Relaxed structures from a DFT study of cleavage through a sheet of interstitial N in the (10-10) plane of AlN (P63mc); wurtzite structure, 1.62 N per nm² or 1 per 4 primitive cells of the plane, neutral cell, cut between atomic planes 1.79 Å apart, with Al and N outermost on both sides

They can include metastable forms, forms that only their symmetry keeps from distorting, and reference structures, such as a clean host or a free molecule. Many lattices were held, and may come from another functional. Learned potentials proposed many of the starting structures, and made any amorphous part.

A slab (32 Al and 33 N atoms), relaxed in r2SCAN with the first 16 atoms held:
65
Lattice="6.2097 -4.9754 0 6.2097 4.9754 0 0 0 21.5" pbc="T T F"
N 6.21 -4.375 9.835
Al 3.105 -2.476 9.835
Al 6.21 -2.476 9.835
Al 9.315 -2.476 9.835
N 3.105 0.6 9.835
N 6.21 0.6 9.835
N 9.315 0.6 9.835
Al 6.21 2.499 9.835
Al 6.21 -4.964 11.628
N 3.105 -1.887 11.628
N 6.21 -1.887 11.628
N 9.315 -1.887 11.628
Al 3.105 0.011 11.628
Al 6.21 0.011 11.628
Al 9.315 0.011 11.628
N 6.21 3.088 11.628
N 3.105 -2.385 6.313
N 6.21 -2.384 6.313
N 9.315 -2.384 6.313
N 6.21 2.591 6.314
Al 6.21 -4.113 6.566
Al 3.105 0.863 6.565
Al 6.21 0.863 6.566
Al 9.315 0.863 6.567
Al 4.657 -1.793 7.029
Al 7.762 -1.793 7.029
Al 4.658 3.182 7.029
Al 7.763 3.182 7.029
N 1.553 0.099 7.104
N 4.657 0.099 7.103
N 7.762 0.099 7.105
N 10.868 0.099 7.105
N 4.657 -1.899 8.987
N 7.762 -1.899 8.987
Al 1.552 -0.029 9.016
Al 4.658 -0.029 9.016
Al 7.763 -0.029 9.018
Al 10.866 -0.029 9.018
N 4.658 3.076 8.987
N 7.763 3.077 8.988
Al 4.664 -2.457 12.501
Al 7.773 -2.498 12.509
N 1.563 0.572 12.543
N 4.649 0.569 12.541
N 7.759 0.629 12.477
N 10.865 0.632 12.476
Al 4.642 2.468 12.5
Al 7.762 2.505 12.48
N 7.717 -1.793 14.245
Al 10.955 0.043 14.272
Al 7.654 0.062 14.288
N 4.69 3.149 14.253
N 4.646 -1.914 14.403
Al 1.542 -0.018 14.419
Al 4.647 0.042 14.436
N 7.798 3.035 14.36
Al 6.293 -2.617 15.034
Al 9.326 2.213 15.004
Al 6.171 2.395 14.986
N 6.214 -4.379 15.138
N 9.312 0.381 15.127
Al 9.316 -1.81 15.234
N 6.189 0.645 15.176
N 3.073 0.602 15.281
N 2.793 1.616 16.168

A slab (32 Al and 33 N atoms), relaxed in r2SCAN with the first 16 atoms held:
65
Lattice="6.2097 -4.9754 0 6.2097 4.9754 0 0 0 21.5" pbc="T T F"
N 6.209 -4.375 9.835
Al 3.104 -2.476 9.835
Al 6.209 -2.476 9.835
Al 9.314 -2.476 9.835
N 3.104 0.6 9.835
N 6.209 0.6 9.835
N 9.314 0.6 9.835
Al 6.209 2.499 9.835
Al 6.209 -4.964 11.628
N 3.104 -1.887 11.628
N 6.209 -1.887 11.628
N 9.314 -1.887 11.628
Al 3.104 0.011 11.628
Al 6.209 0.011 11.628
Al 9.314 0.011 11.628
N 6.209 3.088 11.628
N 3.104 -2.384 6.316
N 6.209 -2.384 6.316
N 9.314 -2.384 6.315
N 6.209 2.591 6.316
Al 6.209 -4.113 6.566
Al 3.104 0.863 6.565
Al 6.209 0.863 6.566
Al 9.314 0.863 6.567
Al 4.657 -1.793 7.03
Al 7.762 -1.793 7.03
Al 4.657 3.183 7.03
Al 7.762 3.182 7.03
N 1.552 0.1 7.105
N 4.657 0.1 7.105
N 7.761 0.1 7.106
N 10.867 0.1 7.106
N 4.657 -1.898 8.989
N 7.762 -1.898 8.988
Al 1.552 -0.028 9.017
Al 4.657 -0.028 9.017
Al 7.762 -0.029 9.018
Al 10.866 -0.029 9.018
N 4.657 3.077 8.988
N 7.762 3.078 8.989
Al 4.66 -2.491 12.48
Al 7.772 -2.482 12.502
N 1.56 0.593 12.513
N 4.648 0.593 12.513
N 7.759 0.602 12.498
N 10.869 0.602 12.498
Al 4.647 2.493 12.502
Al 7.758 2.484 12.48
N 4.655 -1.862 14.333
N 7.752 -1.843 14.305
Al 1.512 0.029 14.347
Al 4.697 0.029 14.347
N 4.667 3.132 14.305
N 7.763 3.113 14.333
Al 7.748 0.043 14.369
Al 10.88 0.043 14.369
Al 6.227 -2.589 14.977
Al 6.192 2.387 14.977
Al 9.314 2.35 14.952
N 6.215 -4.342 15.143
Al 9.314 -2.399 15.134
N 6.204 0.633 15.143
N 9.314 0.598 15.133
N 3.104 0.672 15.108
N 3.104 1.26 16.43

A slab (32 Al and 33 N atoms), relaxed in r2SCAN with the first 16 atoms held:
65
Lattice="6.2097 -4.9754 0 6.2097 4.9754 0 0 0 21.5" pbc="T T F"
N 6.21 -4.375 9.835
Al 3.105 -2.476 9.835
Al 6.21 -2.476 9.835
Al 9.314 -2.476 9.835
N 3.105 0.6 9.835
N 6.21 0.6 9.835
N 9.314 0.6 9.835
Al 6.21 2.499 9.835
Al 6.21 -4.964 11.628
N 3.105 -1.887 11.628
N 6.21 -1.887 11.628
N 9.314 -1.887 11.628
Al 3.105 0.011 11.628
Al 6.21 0.011 11.628
Al 9.314 0.011 11.628
N 6.21 3.088 11.628
N 3.105 -2.384 6.321
N 6.209 -2.385 6.32
N 9.314 -2.385 6.32
N 6.21 2.591 6.32
Al 6.21 -4.113 6.568
Al 3.105 0.862 6.57
Al 6.21 0.862 6.568
Al 9.314 0.862 6.567
Al 4.657 -1.792 7.033
Al 7.762 -1.793 7.032
Al 4.657 3.183 7.032
Al 7.762 3.183 7.033
N 1.552 0.099 7.107
N 4.658 0.099 7.107
N 7.762 0.099 7.105
N 10.867 0.099 7.105
N 4.657 -1.896 8.994
N 7.762 -1.897 8.992
Al 1.553 -0.025 9.02
Al 4.657 -0.025 9.02
Al 7.762 -0.026 9.018
Al 10.867 -0.026 9.018
N 4.658 3.079 8.992
N 7.762 3.079 8.994
Al 4.658 -2.497 12.447
Al 7.761 2.478 12.447
Al 7.77 -2.506 12.458
N 1.55 0.588 12.468
N 4.659 0.588 12.468
N 7.77 0.597 12.479
N 10.859 0.597 12.479
Al 4.65 2.469 12.458
N 4.657 -2.397 14.373
N 7.759 -2.402 14.355
Al 1.543 0.687 14.419
Al 4.666 0.687 14.419
Al 7.721 0.692 14.396
Al 10.908 0.692 14.396
N 4.66 2.573 14.355
N 7.762 2.579 14.373
Al 3.105 -1.621 14.905
Al 6.223 -1.648 14.928
Al 6.196 3.327 14.928
N 6.208 -4.889 15.145
Al 9.314 -1.809 15.125
N 3.105 0.111 15.135
N 6.211 0.086 15.145
N 9.314 0.074 15.119
N 9.314 -0.528 16.448

A slab (32 Al and 33 N atoms, net moment 1 μB), relaxed in r2SCAN with the first 16 atoms held:
65
Lattice="6.2097 -4.9754 0 6.2097 4.9754 0 0 0 21.5" pbc="T T F"
N 6.21 -4.375 9.835
Al 3.105 -2.476 9.835
Al 6.21 -2.476 9.835
Al 9.315 -2.476 9.835
N 3.105 0.6 9.835
N 6.21 0.6 9.835
N 9.315 0.6 9.835
Al 6.21 2.499 9.835
Al 6.21 -4.964 11.628
N 3.105 -1.887 11.628
N 6.21 -1.887 11.628
N 9.315 -1.887 11.628
Al 3.105 0.011 11.628
Al 6.21 0.011 11.628
Al 9.315 0.011 11.628
N 6.21 3.088 11.628
N 3.105 -2.382 6.314
N 6.209 -2.382 6.314
N 9.314 -2.381 6.314
N 6.21 2.594 6.314
Al 6.209 -4.11 6.566
Al 3.105 0.865 6.565
Al 6.209 0.865 6.566
Al 9.314 0.865 6.567
Al 4.657 -1.791 7.029
Al 7.762 -1.791 7.03
Al 4.657 3.184 7.03
Al 7.762 3.184 7.029
N 1.552 0.101 7.104
N 4.657 0.101 7.104
N 7.762 0.101 7.105
N 10.867 0.101 7.105
N 4.657 -1.898 8.987
N 7.762 -1.899 8.987
Al 1.552 -0.028 9.017
Al 4.658 -0.028 9.017
Al 7.763 -0.029 9.018
Al 10.866 -0.028 9.018
N 4.658 3.077 8.987
N 7.763 3.078 8.988
Al 4.662 -2.459 12.497
Al 7.774 -2.502 12.51
N 1.563 0.57 12.541
N 4.65 0.57 12.537
N 7.759 0.625 12.48
N 10.866 0.63 12.477
Al 4.643 2.467 12.498
Al 7.761 2.504 12.48
N 7.721 -1.808 14.259
Al 10.954 0.04 14.276
Al 7.659 0.051 14.292
N 4.695 3.145 14.254
N 4.638 -1.909 14.394
Al 1.551 -0.007 14.422
Al 4.642 0.048 14.431
N 7.798 3.039 14.359
Al 6.272 -2.613 15.016
Al 9.323 2.211 14.991
Al 6.177 2.388 14.979
N 6.215 -4.373 15.138
N 9.313 0.384 15.125
Al 9.324 -1.843 15.233
N 6.191 0.638 15.173
N 3.081 0.604 15.269
N 2.808 1.598 16.206

A slab (32 Al and 33 N atoms, net moment 1 μB), relaxed in r2SCAN with the first 16 atoms held:
65
Lattice="6.2097 -4.9754 0 6.2097 4.9754 0 0 0 21.5" pbc="T T F"
N 6.209 -4.375 9.835
Al 3.104 -2.476 9.835
Al 6.209 -2.476 9.835
Al 9.314 -2.476 9.835
N 3.104 0.6 9.835
N 6.209 0.6 9.835
N 9.314 0.6 9.835
Al 6.209 2.499 9.835
Al 6.209 -4.964 11.628
N 3.104 -1.887 11.628
N 6.209 -1.887 11.628
N 9.314 -1.887 11.628
Al 3.104 0.011 11.628
Al 6.209 0.011 11.628
Al 9.314 0.011 11.628
N 6.209 3.088 11.628
N 3.104 -2.384 6.315
N 6.209 -2.384 6.316
N 9.314 -2.384 6.316
N 6.209 2.591 6.316
Al 6.209 -4.112 6.566
Al 3.104 0.863 6.567
Al 6.209 0.863 6.566
Al 9.314 0.863 6.566
Al 4.657 -1.793 7.03
Al 7.762 -1.793 7.03
Al 4.657 3.183 7.03
Al 7.761 3.183 7.03
N 1.552 0.1 7.105
N 4.657 0.1 7.105
N 7.762 0.1 7.105
N 10.866 0.1 7.105
N 4.657 -1.899 8.988
N 7.762 -1.898 8.989
Al 1.552 -0.029 9.018
Al 4.656 -0.029 9.018
Al 7.761 -0.028 9.017
Al 10.866 -0.028 9.017
N 4.656 3.078 8.989
N 7.761 3.077 8.988
Al 4.647 -2.483 12.501
Al 7.758 -2.492 12.478
N 1.549 0.6 12.5
N 4.659 0.6 12.5
N 7.768 0.594 12.511
N 10.859 0.594 12.511
Al 4.66 2.483 12.478
Al 7.771 2.492 12.501
N 7.763 -1.862 14.328
N 4.667 -1.846 14.308
Al 7.723 0.031 14.348
Al 10.904 0.031 14.348
N 4.655 3.113 14.328
N 7.751 3.13 14.308
Al 1.539 0.042 14.374
Al 4.669 0.042 14.374
Al 6.197 -2.59 14.97
Al 3.104 2.353 14.95
Al 6.221 2.385 14.97
N 6.203 -4.343 15.146
Al 3.104 -2.424 15.119
N 3.104 0.602 15.134
N 6.215 0.633 15.146
N 9.314 0.661 15.092
N 9.314 1.247 16.445

A slab (32 Al and 33 N atoms, net moment 1 μB), relaxed in r2SCAN with the first 16 atoms held:
65
Lattice="6.2097 -4.9754 0 6.2097 4.9754 0 0 0 21.5" pbc="T T F"
N 6.21 -4.375 9.835
Al 3.105 -2.476 9.835
Al 6.21 -2.476 9.835
Al 9.314 -2.476 9.835
N 3.105 0.6 9.835
N 6.21 0.6 9.835
N 9.314 0.6 9.835
Al 6.21 2.499 9.835
Al 6.21 -4.964 11.628
N 3.105 -1.887 11.628
N 6.21 -1.887 11.628
N 9.314 -1.887 11.628
Al 3.105 0.011 11.628
Al 6.21 0.011 11.628
Al 9.314 0.011 11.628
N 6.21 3.088 11.628
N 3.105 -2.384 6.321
N 6.209 -2.385 6.32
N 9.314 -2.385 6.319
N 6.21 2.591 6.32
Al 6.21 -4.114 6.568
Al 3.105 0.862 6.569
Al 6.21 0.862 6.568
Al 9.314 0.862 6.568
Al 4.657 -1.793 7.033
Al 7.762 -1.793 7.032
Al 4.657 3.182 7.032
Al 7.762 3.183 7.033
N 1.552 0.099 7.106
N 4.657 0.099 7.106
N 7.762 0.099 7.105
N 10.867 0.099 7.105
N 4.657 -1.896 8.994
N 7.762 -1.897 8.992
Al 1.553 -0.026 9.02
Al 4.657 -0.026 9.02
Al 7.762 -0.027 9.018
Al 10.867 -0.027 9.018
N 4.658 3.079 8.992
N 7.762 3.079 8.994
Al 4.658 -2.499 12.445
Al 7.761 2.476 12.445
Al 7.769 -2.506 12.458
N 1.55 0.589 12.469
N 4.659 0.589 12.469
N 7.769 0.596 12.478
N 10.86 0.596 12.478
Al 4.65 2.469 12.458
N 4.657 -2.395 14.369
N 7.759 -2.4 14.358
Al 1.543 0.688 14.423
Al 4.666 0.688 14.423
Al 7.724 0.692 14.397
Al 10.905 0.692 14.397
N 4.661 2.576 14.358
N 7.762 2.58 14.369
Al 3.105 -1.621 14.902
Al 6.219 -1.646 14.921
Al 6.2 3.33 14.921
N 6.207 -4.888 15.148
Al 9.314 -1.79 15.108
N 3.105 0.11 15.136
N 6.212 0.088 15.148
N 9.314 0.082 15.106
N 9.314 -0.523 16.464

A periodic cell of the crystal with a sheet of the guest (32 Al and 33 N atoms), relaxed in r2SCAN with its height free:
65
Lattice="6.2097 -4.9754 0 6.2097 4.9754 0 0 0 10.8846" pbc="T T T"
Al 9.167 -0.144 0.72
Al 6.361 4.831 0.72
N 9.212 -2.02 0.812
N 6.315 2.956 0.812
N 3.12 -1.841 0.871
N 6.197 -1.841 0.871
Al 3.123 0.083 0.885
Al 6.195 0.083 0.885
N 10.869 -0.131 1.432
Al 7.701 -2.513 1.793
N 1.513 0.565 1.79
N 7.804 0.565 1.79
N 4.659 0.673 1.812
Al 7.826 2.463 1.793
Al 4.659 2.719 1.782
Al 4.659 -2.238 1.852
N 10.869 0.949 2.287
N 7.756 -1.896 3.595
Al 1.543 0.008 3.611
Al 7.775 0.008 3.611
Al 4.659 0.101 3.622
N 7.772 3.079 3.595
N 4.659 -1.779 3.675
N 4.659 3.102 3.671
Al 10.869 0.004 3.854
Al 3.112 -2.455 4.53
Al 6.205 -2.455 4.53
Al 9.299 -2.471 4.53
N 3.087 0.619 4.522
N 6.231 0.619 4.522
Al 6.228 2.504 4.53
N 6.253 -4.366 4.603
N 9.275 0.61 4.603
N 3.108 -1.884 6.333
N 6.21 -1.884 6.333
N 9.309 -1.89 6.338
Al 3.111 0.015 6.316
Al 6.207 0.015 6.316
N 6.219 3.086 6.338
Al 0.022 0.008 6.376
Al 9.296 0.008 6.376
Al 4.659 -2.481 7.238
Al 7.756 -2.481 7.233
N 1.576 0.599 7.239
N 4.659 0.597 7.23
N 7.742 0.599 7.239
Al 4.659 2.499 7.234
Al 7.771 2.494 7.233
N 10.869 0.59 7.253
N 4.659 -1.911 9.04
N 7.757 -1.898 9.026
Al 1.58 -0.004 9.01
Al 4.659 -0.017 9.026
Al 7.738 -0.004 9.01
N 4.659 3.078 9.045
N 7.77 3.077 9.026
Al 10.869 0.01 9.056
N 6.251 -4.373 9.905
N 3.115 0.564 9.933
N 6.202 0.564 9.933
N 9.277 0.602 9.905
Al 3.093 2.446 9.907
Al 6.224 2.446 9.907
Al 3.105 -2.468 9.96
Al 6.212 -2.468 9.96

A periodic cell of the crystal with a sheet of the guest (32 Al and 33 N atoms), relaxed in r2SCAN with its height free:
65
Lattice="6.2097 -4.9754 0 6.2097 4.9754 0 0 0 10.859" pbc="T T T"
Al 3.277 0.015 0.736
N 3.16 -1.861 0.833
N 9.362 -1.749 0.843
Al 12.267 -0.09 0.844
N 6.134 3.009 0.823
N 6.213 -1.793 0.875
Al 6.251 0.119 0.876
Al 9.312 0.133 0.876
N 1.901 0.984 1.463
Al 4.684 -2.428 1.789
Al 7.801 -2.207 1.764
N 4.688 0.612 1.8
N 7.78 0.701 1.802
N 10.863 0.657 1.805
Al 4.62 2.503 1.787
Al 7.763 2.741 1.811
N 1.293 -0.112 2.042
N 4.647 -1.882 3.603
N 7.75 -1.827 3.599
Al 4.631 0.012 3.596
Al 10.876 0.025 3.602
Al 7.758 0.099 3.6
N 4.652 3.092 3.592
N 7.753 2.985 3.733
Al 1.483 -0.113 3.856
Al 3.13 -2.506 4.546
Al 9.292 -2.455 4.495
Al 6.211 -2.447 4.511
N 3.077 0.606 4.519
N 6.176 0.584 4.516
N 9.332 0.586 4.527
Al 6.168 2.463 4.545
N 6.166 -4.348 4.592
N 3.123 -1.876 6.331
N 6.22 -1.88 6.317
N 9.313 -1.89 6.307
Al 3.118 0.024 6.333
Al 6.221 0.012 6.307
Al 9.32 0.009 6.319
N 6.203 3.097 6.329
Al 6.187 -4.953 6.367
Al 4.673 -2.467 7.227
Al 7.767 -2.47 7.225
N 1.552 0.606 7.231
N 4.678 0.612 7.196
N 7.769 0.609 7.214
N 10.855 0.613 7.245
Al 4.653 2.509 7.219
Al 7.769 2.513 7.219
N 4.691 -1.88 9.017
N 7.778 -1.88 9.026
Al 1.575 0.033 9.032
Al 4.709 0.015 8.974
Al 7.784 0.022 9.015
Al 10.872 0.031 9.029
N 4.668 3.113 9.002
N 7.774 3.109 9.019
N 3.177 0.628 9.838
Al 3.125 -2.454 9.906
Al 9.34 -2.438 9.93
N 6.235 0.609 9.903
N 9.325 0.637 9.916
Al 6.213 2.496 9.892
N 6.221 -4.368 9.962
Al 6.233 -2.451 9.958

A periodic cell of the crystal with a sheet of the guest (32 Al and 33 N atoms, net moment 1 μB), relaxed in r2SCAN with its height free:
65
Lattice="6.2097 -4.9754 0 6.2097 4.9754 0 0 0 10.8502" pbc="T T T"
Al 3.286 0.005 0.748
N 3.165 -1.868 0.834
N 9.369 -1.741 0.841
Al 12.249 -0.103 0.846
N 6.133 3.002 0.825
N 6.215 -1.797 0.875
Al 6.25 0.117 0.874
Al 9.311 0.137 0.873
N 1.948 1.014 1.496
Al 4.688 -2.434 1.791
Al 7.804 -2.177 1.765
N 4.697 0.607 1.803
N 7.779 0.693 1.8
N 10.853 0.656 1.806
Al 4.621 2.497 1.787
Al 7.763 2.732 1.803
N 1.288 -0.085 2.002
N 4.648 -1.884 3.601
N 7.751 -1.821 3.6
Al 4.635 0.011 3.596
Al 10.872 0.025 3.6
Al 7.757 0.103 3.602
N 4.651 3.091 3.59
N 7.752 2.988 3.718
Al 1.484 -0.113 3.823
Al 3.126 -2.504 4.54
Al 9.291 -2.456 4.492
Al 6.212 -2.449 4.507
N 3.074 0.604 4.508
N 6.176 0.587 4.516
N 9.331 0.589 4.525
Al 6.17 2.466 4.539
N 6.171 -4.351 4.578
N 3.12 -1.876 6.325
N 6.22 -1.881 6.312
N 9.312 -1.89 6.303
Al 3.113 0.024 6.324
Al 6.219 0.012 6.304
Al 9.319 0.01 6.315
N 6.203 3.097 6.322
Al 6.19 -4.954 6.355
Al 4.671 -2.467 7.219
Al 7.766 -2.47 7.221
N 1.551 0.606 7.226
N 4.673 0.612 7.191
N 7.768 0.608 7.209
N 10.858 0.612 7.236
Al 4.654 2.509 7.212
Al 7.767 2.512 7.213
N 4.689 -1.88 9.009
N 7.777 -1.883 9.021
Al 1.571 0.031 9.028
Al 4.703 0.014 8.969
Al 7.782 0.02 9.008
Al 10.873 0.031 9.021
N 4.668 3.111 8.996
N 7.772 3.108 9.013
N 3.17 0.624 9.843
Al 3.123 -2.455 9.897
Al 6.23 -2.452 9.95
Al 9.34 -2.438 9.925
N 6.232 0.606 9.894
N 9.324 0.637 9.905
Al 6.211 2.492 9.886
N 6.22 -4.369 9.961

A periodic cell of the crystal with a sheet of the guest (32 Al and 33 N atoms, net moment 1 μB), relaxed in r2SCAN with its height free:
65
Lattice="6.2097 -4.9754 0 6.2097 4.9754 0 0 0 10.8847" pbc="T T T"
Al 9.177 -0.152 0.714
Al 6.357 4.824 0.714
N 9.219 -2.026 0.805
N 6.315 2.95 0.805
N 3.121 -1.845 0.863
N 6.202 -1.845 0.863
Al 3.122 0.08 0.876
Al 6.202 0.08 0.876
N 10.871 -0.112 1.429
Al 7.707 -2.517 1.783
Al 4.662 -2.221 1.843
N 1.512 0.561 1.783
N 7.811 0.561 1.783
N 4.662 0.662 1.804
Al 7.826 2.459 1.783
Al 4.662 2.713 1.773
N 10.871 0.961 2.29
N 7.758 -1.901 3.587
Al 1.546 0.003 3.603
Al 7.777 0.003 3.603
Al 4.662 0.1 3.617
N 7.775 3.075 3.587
N 4.662 -1.779 3.669
N 4.662 3.095 3.663
Al 10.871 -0.006 3.85
Al 3.116 -2.458 4.524
Al 6.208 -2.458 4.524
Al 9.301 -2.476 4.523
N 3.089 0.615 4.515
N 6.234 0.615 4.515
Al 6.233 2.499 4.523
N 6.255 -4.371 4.593
N 9.279 0.605 4.593
N 3.11 -1.888 6.326
N 6.213 -1.888 6.326
N 9.312 -1.893 6.329
Al 3.114 0.011 6.309
Al 6.21 0.011 6.309
N 6.221 3.082 6.329
Al 0.026 0.004 6.367
Al 9.298 0.004 6.367
Al 4.662 -2.486 7.23
Al 7.76 -2.486 7.225
N 1.579 0.595 7.232
N 4.662 0.592 7.224
N 7.745 0.595 7.232
N 10.871 0.586 7.243
Al 4.662 2.494 7.226
Al 7.773 2.49 7.225
N 4.662 -1.918 9.032
N 7.76 -1.904 9.018
Al 1.581 -0.01 9.002
Al 4.662 -0.023 9.019
Al 7.742 -0.01 9.002
Al 10.871 0.004 9.046
N 4.662 3.071 9.037
N 7.773 3.071 9.018
N 6.253 -4.381 9.897
N 3.117 0.558 9.924
N 6.206 0.558 9.924
N 9.28 0.595 9.897
Al 3.096 2.44 9.9
Al 6.228 2.44 9.9
Al 3.108 -2.475 9.953
Al 6.215 -2.475 9.953
